Relaxed surfaces of AgHg2AlS4 (I-42m)

Miller indices refer to the conventional cell with roughly a = 5.8 Å, c = 11.1 Å. A slab's termination, or an adsorbate's site, needn't be the most stable one. Unless it was free, the lattice is the bulk crystal's, which may come from another functional.

A (001) slab (2 Ag, 2 Al, 4 Hg and 8 S atoms), relaxed in r2SCAN+rVV10:
16
Lattice="5.8154 0 0 0 5.8154 0 0 0 25.3681" pbc="T T F"
Hg 0 2.908 8.401
S 1.814 1.445 8.582
S 4.001 4.371 8.582
Ag 0 0 9.806
Al 2.908 2.908 9.938
S 4.312 1.634 11.192
S 1.503 4.182 11.192
Hg 2.908 0 12.484
Hg 0 2.908 12.884
S 1.404 1.274 14.176
S 4.411 4.541 14.176
Al 0 0 15.43
Ag 2.908 2.908 15.562
S 4.722 1.463 16.787
S 1.094 4.352 16.787
Hg 2.908 0 16.967

A (001) slab with C added as an adsorbate (2 Ag, 2 Al, 1 C, 4 Hg and 8 S atoms), relaxed in r2SCAN+rVV10 with the first 11 atoms held:
17
Lattice="5.8154 0 0 0 5.8154 0 0 0 25.3681" pbc="T T F"
Hg 0 2.908 7.151
S 1.814 1.445 7.332
S 4.001 4.371 7.332
Ag 0 0 8.556
Al 2.908 2.908 8.688
S 4.312 1.634 9.942
S 1.503 4.182 9.942
Hg 2.908 0 11.234
Hg 0 2.908 11.634
S 1.404 1.274 12.926
S 4.411 4.541 12.926
Al 5.801 0.062 14.156
Ag 3.115 2.475 14.455
S 0.752 3.94 15.18
S 4.937 1.343 15.757
C 2.143 3.739 16.068
Hg 3.349 5.417 16.142

A (001) slab with C added as an adsorbate (2 Ag, 2 Al, 1 C, 4 Hg and 8 S atoms), relaxed in r2SCAN+rVV10 with the first 11 atoms held:
17
Lattice="5.8154 0 0 0 5.8154 0 0 0 25.3681" pbc="T T F"
Hg 0 2.908 7.151
S 1.814 1.445 7.332
S 4.001 4.371 7.332
Ag 0 0 8.556
Al 2.908 2.908 8.688
S 4.312 1.634 9.942
S 1.503 4.182 9.942
Hg 2.908 0 11.234
Hg 0 2.908 11.634
S 1.404 1.274 12.926
S 4.411 4.541 12.926
Al 5.694 0.115 14.099
Ag 2.45 2.555 15.106
S 4.885 2.045 15.252
C 0.392 3.097 15.461
S 0.015 4.688 16.03
Hg 2.668 0.495 17.358

A (001) slab (2 Ag, 2 Al, 4 Hg and 8 S atoms), relaxed in r2SCAN+rVV10 with the first 11 atoms held:
16
Lattice="5.8154 0 0 0 5.8154 0 0 0 25.3681" pbc="T T F"
Hg 0 2.908 7.151
S 1.814 1.445 7.332
S 4.001 4.371 7.332
Ag 0 0 8.556
Al 2.908 2.908 8.688
S 4.312 1.634 9.942
S 1.503 4.182 9.942
Hg 2.908 0 11.234
Hg 0 2.908 11.634
S 1.404 1.274 12.926
S 4.411 4.541 12.926
Al 0.021 5.795 14.211
Ag 2.933 2.892 14.343
S 5.114 1.983 15.437
S 0.716 3.763 15.455
Hg 2.761 0.058 15.878
